Relaxed structures: amorphous Ge8Te55Se37

A learned potential made each cell by melting and quenching, and DFT then relaxed it at 0 K.

A cell of the glass, with its volume free (8 Ge, 37 Se and 55 Te atoms), relaxed in r2SCAN+rVV10:
100
Lattice="14.9905 0 0 0 14.9905 0 0 0 14.9905" pbc="T T T"
Se 14.012 3.54 0.471
Se 8.368 7.938 0.587
Te 10.867 8.782 0.563
Se 14.077 8.595 0.653
Se 8.939 14.148 0.903
Te 6.255 14.111 1.105
Te 7.334 3.208 1.264
Se 5.087 9.676 1.315
Ge 14.32 10.85 1.271
Te 4.387 2.173 1.4
Te 13.948 14.706 1.407
Te 3.019 14.642 1.637
Te 11.906 5.924 1.712
Te 2.297 4.166 1.983
Te 10.433 3.608 2.121
Se 12.373 11.625 2.483
Te 0.447 6.389 3.007
Te 4.641 5.849 3.127
Se 0.87 11.035 3.122
Se 13.316 1.302 3.268
Te 7.051 12.408 3.257
Te 2.682 7.806 3.539
Te 4.771 10.963 3.513
Te 8.598 1.244 3.65
Ge 13.808 11.237 4.328
Te 2.112 14.588 4.311
Te 0.633 1.864 4.457
Se 6.324 7.461 4.46
Se 11.826 6.332 4.643
Te 4.659 1.812 4.909
Te 7.015 3.271 4.879
Te 10.32 4.327 4.859
Se 9.714 11.504 4.887
Se 9.91 9.141 5.011
Se 13.773 9.226 5.606
Se 9.637 14.865 5.575
Te 14.509 5.332 5.72
Se 13.527 13.145 5.702
Se 4.878 12.914 6.108
Te 11.734 1.033 6.558
Te 6.263 6.161 6.631
Ge 11.624 9.17 6.691
Se 1.596 10.79 6.8
Te 2.044 4.873 6.914
Se 2.429 7.402 7.071
Ge 9.056 11.514 7.205
Se 7.25 9.957 7.319
Ge 0.018 12.471 7.423
Ge 3.111 12.437 7.605
Te 4.31 1.514 7.737
Te 10.256 2.972 7.849
Se 1.585 14.25 7.83
Ge 6.149 11.979 7.922
Se 11.167 11.033 8.157
Se 11.517 7.418 8.294
Te 4.63 7.698 8.295
Se 8.055 13.346 8.368
Te 14.496 2.285 8.541
Te 13.066 4.677 8.486
Te 6.698 1.805 8.969
Se 8.435 5.535 9.199
Te 13.897 8.351 9.429
Se 13.951 11.809 9.476
Se 4.389 11.877 9.535
Se 6.466 4.318 9.695
Te 11.442 14.616 9.669
Se 14.845 5.993 9.873
Te 2.77 3.908 10.414
Te 10.502 2.183 10.556
Te 1.686 9.073 10.554
Se 0.978 11.637 10.662
Se 10.011 5.185 10.938
Se 7.096 8.688 11.097
Se 8.293 10.731 11.061
Te 3.109 0.197 11.158
Se 0.527 14.786 11.449
Te 14.425 2.052 11.455
Te 3.269 6.386 11.461
Te 10.731 10.277 11.621
Se 8.574 13.99 11.95
Te 12.098 13.831 12.314
Te 6.044 13.938 12.277
Te 3.409 2.445 12.715
Te 5.078 9.101 12.717
Se 6.935 5.679 12.836
Te 0.26 8.681 13.104
Te 9.294 6.857 13.38
Se 11.417 0.913 13.613
Te 7.693 2.543 13.618
Ge 9.087 0.348 13.842
Te 14.782 5.376 13.795
Te 11.175 4.799 14.131
Te 10.72 11.224 14.199
Te 5.749 11.844 14.194
Te 2.448 12.104 14.238
Te 2.591 5.543 14.355
Se 14.771 12.246 14.377
Te 0.214 1.483 14.491
Te 5.663 6.865 14.639
Te 2.545 9.298 14.764

A cell of the glass, with its volume free (8 Ge, 37 Se and 55 Te atoms), relaxed in r2SCAN+rVV10:
100
Lattice="15.0973 0 0 0 15.0973 0 0 0 15.0973" pbc="T T T"
Te 3.03 9.153 0.237
Te 12.383 5.313 0.408
Ge 13.733 11.278 0.47
Te 8.906 3.222 0.552
Ge 10.77 13.627 0.688
Se 0.73 0.304 0.948
Se 12.045 0.508 0.889
Te 10.109 6.766 1.062
Se 3.403 5.906 1.346
Se 11.502 11.42 1.308
Se 0.571 2.644 1.376
Ge 5.7 11.729 1.424
Se 7.741 10.529 1.492
Se 9.019 14.356 2.127
Te 5.688 5.143 2.172
Se 3.742 10.583 2.194
Se 6.928 7.374 2.28
Se 0.092 11.728 2.273
Te 12.065 8.706 2.814
Te 3.851 2.363 2.901
Te 10.311 3.851 3.036
Se 1.837 5.226 3.064
Se 5.924 13.009 3.433
Te 6.375 1.357 3.525
Te 0.733 7.509 3.78
Ge 7.57 11.256 3.759
Te 13.318 6.378 3.855
Se 12.446 14.202 3.897
Te 14.02 10.281 4.148
Ge 10.114 13.794 4.151
Te 8.062 3.286 4.65
Se 9.786 11.458 4.615
Te 14.235 3.309 4.668
Te 7.353 7.637 4.923
Se 6.192 9.878 5.104
Se 2.222 12.008 5.259
Te 3.577 3.766 5.382
Te 0.977 1.52 5.687
Te 13.437 12.965 5.894
Se 10.743 4.616 6.002
Te 8.832 15.047 6.059
Se 5.22 2.067 6.51
Te 11.927 2.412 6.475
Te 1.757 9.855 6.548
Se 4.014 6.836 6.655
Te 12.548 9.275 6.915
Te 2.948 13.753 6.971
Te 5.626 13.335 7.07
Se 1.756 6.454 7.177
Te 14.279 0.089 7.349
Se 8.983 12.856 7.48
Te 12.969 6.752 8.094
Te 7.257 8.033 8.242
Te 4.628 9.033 8.183
Te 14.796 10.649 8.323
Se 0.028 3.203 8.591
Se 4.812 2.637 8.828
Te 6.17 5.456 8.815
Se 11.463 2.186 8.974
Te 1.959 4.666 9.107
Te 10.242 6.11 9.346
Te 7.043 1.286 9.377
Te 10.348 10.018 9.422
Te 5.749 11.911 9.514
Te 11.939 14.13 9.746
Te 9.171 13.949 9.816
Se 1.923 10.945 10.145
Te 14.706 7.782 10.228
Te 13.186 4.003 10.304
Te 12.369 11.451 10.616
Te 3.497 12.871 10.724
Te 7.976 4.681 10.788
Se 2.279 1.959 11.342
Se 6.172 0.158 11.443
Se 8.689 9.976 11.444
Te 0.57 0.073 11.465
Se 11.229 6.82 11.58
Te 4.722 8.604 11.679
Se 14.611 5.715 11.791
Te 2.526 6.992 12.129
Te 4.277 4.718 12.378
Te 9.919 0.543 12.534
Te 0.409 9.924 12.541
Ge 9.427 8.002 12.554
Se 13.757 1.208 12.71
Te 7.671 6.174 13.206
Te 9.91 13.063 13.435
Te 7.452 1.331 13.486
Ge 2.776 2.917 13.465
Se 2.495 11.057 13.718
Se 14.097 12.816 13.783
Te 11.003 3.543 13.873
Te 5.681 8.217 14.27
Se 0.785 3.829 14.448
Se 5.525 12.723 14.384
Se 10.26 8.831 14.602
Se 14.196 9.108 14.69
Ge 13.906 14.999 14.689
Te 3.268 13.903 14.756
Te 4.332 1.466 15.004

A cell of the glass, with its volume free (8 Ge, 37 Se and 55 Te atoms), relaxed in r2SCAN+rVV10:
100
Lattice="15.0834 0 0 0 15.0834 0 0 0 15.0834" pbc="T T T"
Se 5.025 2.563 0.129
Te 6.82 11.737 0.308
Te 10.958 0.049 0.504
Te 5.611 5.639 0.46
Te 5.594 8.397 0.74
Te 8.656 9.673 0.849
Se 10.627 11.371 0.94
Te 14.773 5.071 1.125
Te 11.207 7.399 1.226
Se 14.79 10.65 1.224
Te 8.098 4.985 1.518
Se 13.594 12.721 1.455
Se 0.533 1.061 1.912
Te 12.522 3.354 2.287
Te 7.813 13.681 2.266
Se 3.214 3.912 2.765
Te 4.413 0.122 3.002
Te 4.434 11.467 3.139
Ge 2.379 1.738 3.282
Te 11.109 5.412 3.265
Te 1.796 7.822 3.401
Se 9.19 0.83 3.532
Te 5.006 8.761 3.535
Te 14.012 7.654 3.603
Se 6.7 3.83 3.723
Ge 13.747 12.984 3.82
Se 12.949 0.141 4.048
Se 1.014 12.841 4.054
Se 10.369 12.322 4.224
Te 6.777 12.224 4.402
Te 2.476 5.489 4.732
Ge 10.758 14.617 4.778
Se 5.367 0.914 5.214
Te 8.595 3.134 5.248
Te 12.454 11.414 5.423
Se 1.553 1.474 5.508
Te 9.193 7.764 5.494
Te 14.439 4.181 5.745
Te 5.627 5.924 5.705
Se 11.909 3.452 5.8
Te 13.925 6.848 6.209
Se 4.037 9.736 6.215
Ge 1.092 12.875 6.408
Ge 3.441 0.411 6.526
Te 8.184 5.548 6.939
Se 3.39 13.139 6.895
Se 10.678 14.982 7.126
Te 10.98 8.517 7.423
Se 14.75 14.508 7.405
Te 6.903 10.172 7.52
Se 0.249 10.942 7.541
Se 4.462 3.684 7.559
Se 2.285 6.973 7.579
Te 8.837 13.261 7.61
Te 4.829 7.939 7.791
Te 11.199 4.528 7.99
Te 6.682 14.842 8.379
Te 3.812 1.484 8.844
Te 2.475 4.827 8.906
Ge 14.532 12.725 8.961
Te 9.099 10.008 9.119
Te 13.638 3.052 9.228
Te 8.919 2.357 9.296
Se 13.102 8.965 9.71
Se 12.317 12.665 9.787
Te 9.005 7.337 10.291
Te 3.461 10.071 10.573
Se 1.181 12.961 10.597
Te 7.466 0.619 10.98
Te 0.659 6.849 11.025
Te 0.592 2.061 11.12
Se 5.139 6.057 11.102
Te 9.923 4.119 11.166
Ge 12.644 10.739 11.158
Se 5.56 3.725 11.263
Te 5.614 11.406 11.56
Te 12.422 2.772 11.708
Te 12.985 6.796 11.681
Te 4.513 13.896 11.993
Te 0.058 14.664 12.111
Se 10.58 10.303 12.279
Te 7.215 7.019 12.361
Se 14.472 10.945 12.661
Se 1.722 5.312 12.76
Te 3.91 2.65 12.9
Te 2.401 9.031 13.02
Se 13.234 4.662 13.256
Se 11.748 14.002 13.396
Te 8.263 2.463 13.46
Se 8.112 12.982 13.529
Ge 10.356 12.12 13.803
Te 9.764 6.064 14.391
Te 13.654 9.305 14.488
Se 3.947 13.953 14.495
Se 10.536 2.412 14.8
Se 2.08 12.577 14.828
Se 3.278 10.484 14.897
Se 6.795 1.003 15.049
Te 0.537 2.678 15.04
Te 1.983 6.501 15.039

A cell of the glass, with its volume free (8 Ge, 37 Se and 55 Te atoms), relaxed in r2SCAN+rVV10:
100
Lattice="14.9479 0 0 0 14.9479 0 0 0 14.9479" pbc="T T T"
Te 1.152 5.103 0.192
Te 7.878 8.894 0.311
Se 3.701 14.17 0.441
Se 6.942 0.323 0.638
Te 13.419 4.477 0.595
Se 4.05 3.041 1.206
Te 1.291 13.663 1.234
Te 12.413 7.126 1.302
Se 6.391 7.213 1.481
Te 11.695 0.72 1.62
Ge 12.8 11.681 1.612
Te 10.009 5.994 1.91
Se 0.754 1.079 2.023
Se 10.655 10.738 1.98
Te 6.853 13.134 2.037
Ge 5.959 1.927 2.173
Se 14.645 10.264 2.158
Se 2.686 7.899 2.287
Se 7.558 3.647 2.476
Se 13.101 13.718 2.824
Te 1.289 4.571 3.278
Te 4.155 9.758 3.339
Se 12.209 2.408 3.563
Te 3.811 5.956 3.735
Te 2.79 12.933 3.859
Te 8.755 13.932 3.874
Te 14.748 6.814 4.017
Te 6.205 7.878 4.006
Ge 10.191 11.766 4.091
Se 5.566 0.766 4.234
Se 9.346 6.398 4.713
Se 12.322 8.952 4.716
Se 8.685 10.211 5.071
Te 0.717 11.384 5.155
Te 12.752 5.281 5.337
Ge 10.184 8.434 5.635
Te 12.108 12.753 5.596
Te 10.948 1.532 5.653
Ge 4.565 2.242 5.824
Se 2.188 2.362 5.827
Se 5.523 4.429 5.889
Te 4.731 12.133 5.909
Te 8.616 2.918 5.963
Se 1.081 7.469 6.147
Te 3.053 9.887 6.231
Te 13.713 9.468 6.917
Se 14.222 4.123 7.038
Se 5.725 8.956 6.981
Te 9.878 5.302 7.24
Te 8.165 12.886 7.409
Se 14.28 14.906 7.609
Te 11.569 11.12 7.745
Te 3.867 5.322 7.838
Se 4.865 1.137 7.919
Ge 2.463 1.164 7.893
Se 10.037 7.947 7.939
Se 1.521 13.948 8.024
Te 9.851 14.551 8.746
Te 5.639 7.157 8.789
Se 0.174 11.233 8.861
Te 13.805 5.575 9.076
Te 1.191 7.066 9.097
Te 2.499 10.334 9.32
Te 7.848 10.73 9.302
Te 4.183 12.552 9.312
Se 1.378 2.436 9.624
Se 8.955 4.747 9.745
Ge 14.385 0.995 9.751
Se 12.407 2.282 10.109
Te 8.129 1.163 10.196
Te 13.371 10.307 10.94
Te 4.682 3.397 11.049
Te 8.903 6.905 10.966
Te 12.539 13.007 10.98
Te 8.948 11.935 11.489
Se 14.648 14.35 11.55
Se 11.374 7.073 11.695
Te 0.206 7.462 11.771
Te 7.101 13.985 11.776
Te 5.569 9.274 11.924
Se 5.897 5.418 11.989
Te 3.788 13.168 12.087
Te 1.07 4.848 12.336
Te 12.926 3.433 12.466
Se 10.696 0.139 12.717
Te 1.563 11.706 12.655
Se 5.295 1.645 12.812
Te 4.079 7.152 12.899
Te 11.484 9.31 12.931
Se 1.522 1.773 13.219
Te 10.467 2.559 13.778
Se 6.183 10.441 14.156
Se 12.786 12.08 14.213
Se 9.378 5.321 14.283
Ge 3.5 1.44 14.431
Te 2.561 9.735 14.42
Te 10.471 13.304 14.477
Te 14.832 9.115 14.689
Te 14.248 1.485 14.894
Te 7.129 4.228 14.854

A cell of the glass, with its volume free (8 Ge, 37 Se and 55 Te atoms), relaxed in r2SCAN+rVV10:
100
Lattice="15.0025 0 0 0 15.0025 0 0 0 15.0025" pbc="T T T"
Te 8.433 2.248 0.009
Se 6.053 7.049 0.049
Te 11.322 2.461 0.071
Se 14.299 8.271 0.341
Te 7.625 14.614 0.27
Ge 6.963 9.251 0.515
Te 11.872 8.092 0.915
Te 13.595 13.018 0.868
Te 2.377 10.337 1.163
Te 8.765 5.27 1.252
Se 5.661 11.037 1.254
Te 0.938 5.138 1.47
Te 3.679 14.207 1.494
Se 11.522 13.906 1.947
Se 8.823 8.861 1.977
Te 5.346 2.914 2.083
Te 9.822 11.291 2.146
Te 14.881 9.953 2.212
Te 11.27 4.904 2.322
Se 4.151 8.166 2.764
Te 1.223 2.342 2.913
Te 8.372 0.059 3.297
Te 12.569 0.888 3.553
Te 6.268 5.033 3.71
Se 14.112 3.339 3.824
Te 5.71 0.8 3.858
Te 5.492 10.236 3.978
Se 3.445 11.95 4.02
Te 2.659 6.944 4.329
Te 8.621 11.937 4.576
Te 10.36 3.893 4.707
Te 13.426 6.747 4.68
Se 14.459 12.337 4.821
Te 7.844 7.943 5.024
Te 1.617 0.415 5.142
Se 12.539 10.993 5.244
Se 4.378 5.339 5.441
Se 9.475 9.794 5.778
Te 11.459 14.736 5.823
Se 9.175 0.779 5.865
Ge 13.513 8.937 6.131
Se 3.454 1.812 6.193
Ge 4.151 12.162 6.285
Te 11.372 5.992 6.431
Te 6.668 3.165 6.537
Se 0.829 9.346 6.456
Se 5.852 13.776 6.516
Se 14.688 1.193 6.633
Se 4.822 9.92 6.616
Ge 0.469 11.656 6.889
Te 1.314 5.469 7.394
Se 7.127 7.269 7.411
Se 2.363 12.86 7.695
Te 8.312 5.02 7.89
Ge 4.375 0.209 7.984
Se 12.287 8.356 8.033
Te 3.467 6.965 8.431
Se 6.289 1.69 8.647
Te 0.696 2.387 8.715
Te 13.778 12.249 8.799
Te 7.42 10.504 8.948
Te 11.921 3.706 9.025
Te 9.601 2.201 9.266
Te 14.434 6.271 9.388
Se 2.276 8.93 9.48
Te 9.861 13.503 9.986
Se 4.627 3.589 10.125
Se 5.98 12.413 10.124
Te 9.795 10.71 10.242
Se 14.715 0.66 10.387
Te 0.59 11.803 10.795
Te 9.997 6.972 10.888
Se 6.693 6.695 11.01
Se 13.169 9.496 11.031
Te 1.741 14.371 11.219
Te 0.394 4.383 11.292
Se 3.303 5.308 11.309
Ge 6.523 4.287 11.409
Se 8.495 2.887 11.54
Te 7.676 13.596 11.645
Te 12.783 3.316 11.73
Te 12.625 7.122 11.832
Te 1.877 8.53 11.982
Te 4.159 12.188 12.498
Te 4.318 9.467 12.798
Ge 7.501 7.306 13.171
Te 13.064 10.969 13.216
Te 10.999 0.277 13.34
Se 7.733 9.689 13.293
Se 9.517 6.091 13.384
Te 13.631 14.565 13.373
Ge 3.476 4.289 13.491
Se 5.872 4.008 13.712
Se 2.467 2.201 13.884
Se 11.004 9.988 14.224
Te 14.221 2.402 14.347
Te 4.804 0.766 14.533
Te 2.042 12.7 14.635
Se 2.756 6.097 14.942
Se 13.904 4.984 14.96

A cell of the glass, with its volume free (8 Ge, 37 Se and 55 Te atoms), relaxed in r2SCAN+rVV10:
100
Lattice="15.0793 0 0 0 15.0793 0 0 0 15.0793" pbc="T T T"
Se 11.009 4.276 0.684
Te 13.24 8.073 0.697
Se 2.462 4.473 0.819
Te 6.105 4.977 0.778
Te 8.6 1.044 1.071
Se 9.082 7.877 1.128
Se 5.156 9.034 1.15
Ge 1.081 14.866 1.398
Te 0.826 9.563 1.538
Te 0.051 4.801 1.557
Te 7.72 12.114 1.622
Se 2.964 1.222 1.841
Te 13.823 0.873 1.853
Te 12.081 10.487 1.861
Te 3.697 12.285 2.021
Te 10.69 2.37 2.39
Te 6.116 7.12 2.538
Se 1.274 12.833 2.611
Se 11.044 13.322 2.559
Te 2.555 8.075 3.102
Te 10.091 6.637 3.206
Se 7.974 10.218 3.27
Te 7.088 0.668 3.373
Te 5.97 3.371 3.587
Se 13.611 10.433 3.856
Te 13.133 13.987 3.89
Te 0.693 6.291 4.029
Te 4.954 12.841 4.446
Te 13.249 4.009 4.456
Te 9.15 13.599 4.475
Se 3.962 2.77 5.059
Te 6.039 10.428 5.121
Te 8.826 7.882 5.358
Te 11.333 0.683 5.643
Te 9.917 10.632 5.773
Te 11.145 4.956 6.028
Te 12.543 9.654 6.176
Se 6.491 5.35 6.286
Se 0.851 13.074 6.284
Te 13.784 1.834 6.379
Te 2.165 9.826 6.364
Se 0.274 8.244 6.555
Se 7.189 13.387 6.739
Te 9.559 2.776 6.795
Te 6.868 0.788 6.935
Ge 4.476 4.236 6.89
Se 4.267 8.478 6.973
Se 2.649 5.728 7.312
Te 13.489 12.47 7.466
Te 0.706 4.097 7.747
Se 2.732 0.728 7.831
Te 10.654 12.909 7.925
Ge 2.205 13.519 8.143
Se 4.162 12.162 8.411
Se 11.947 4.844 8.527
Se 13.981 15.045 8.478
Te 7.983 8.575 8.566
Ge 4.926 0.997 8.715
Se 13.518 6.539 8.658
Te 6.885 6.057 8.785
Se 4.876 3.337 9.105
Te 11.882 8.473 9.386
Te 4.013 7.925 9.609
Se 9.81 11.136 9.658
Te 9.818 0.364 9.75
Se 1.889 9.304 9.989
Se 13.629 10.063 10.223
Te 0.982 3.15 10.333
Ge 2.91 11.451 10.334
Se 1.177 13.071 10.26
Te 12.506 0.811 10.432
Se 8.545 2.573 10.35
Te 6.106 9.895 10.539
Se 5.22 14.804 10.717
Te 7.902 12.38 10.755
Te 0.036 5.094 11.999
Te 5.488 5.293 11.992
Te 12.504 12.74 12.066
Se 12.575 4.752 12.235
Se 4.317 11.326 12.196
Se 3.152 6.43 12.274
Ge 5.732 1.156 12.56
Se 7.81 2.379 12.582
Te 13.756 9.115 12.804
Se 3.918 2.527 13.298
Te 10.996 10.666 13.279
Te 0.148 11.408 13.404
Te 8.841 12.585 13.414
Te 10.982 0.997 13.587
Te 7.153 6.534 13.72
Ge 12.408 3.201 14.09
Se 1.558 14.486 14.146
Se 12.671 14.222 14.152
Se 5.632 14.617 14.338
Te 10.832 7.269 14.45
Te 2.501 10.154 14.386
Ge 3.529 0.631 14.696
Se 14.592 2.648 14.732
Te 6.886 10.292 14.704
Te 2.559 6.795 14.759
